Relaxed crystal structures

SrCaO2 (Fd-3m), relaxed in r2SCAN+rVV10:
{"group": "Fd-3m", "origin": 2, "cell": {"a": 9.925}, "sites": [["Ca", "16c", 0, 0, 0], ["Sr", "16d", 0.5, 0.5, 0.5], ["O", "32e", 0.2451, 0.2451, 0.2451]]}

SrCaO2 (I41/amd), relaxed in r2SCAN+rVV10:
{"group": "I4_1/amd", "origin": 1, "cell": {"a": 4.982, "c": 9.895}, "sites": [["Ca", "4a", 0, 0, 0], ["Sr", "4b", 0, 0, 0.5], ["O", "8e", 0, 0, 0.24]]}

SrCaO2 (R-3m), relaxed in r2SCAN+rVV10:
{"group": "R-3m", "cell": {"a": 3.505, "c": 34.458}, "sites": [["Ca", "6c", 0, 0, 0.3725], ["Sr", "6c", 0, 0, 0.1225], ["O", "3a", 0, 0, 0], ["O", "3b", 0, 0, 0.5], ["O", "6c", 0, 0, 0.2549]]}

SrCaO2 (Pmmn), relaxed in r2SCAN+rVV10:
{"group": "Pmmn", "origin": 2, "cell": {"a": 3.491, "b": 4.986, "c": 7.038}, "sites": [["Ca", "2a", 0.25, 0.25, 0.6191], ["Sr", "2a", 0.25, 0.25, 0.1303], ["O", "2b", 0.25, 0.75, 0.1395], ["O", "2b", 0.25, 0.75, 0.612]]}
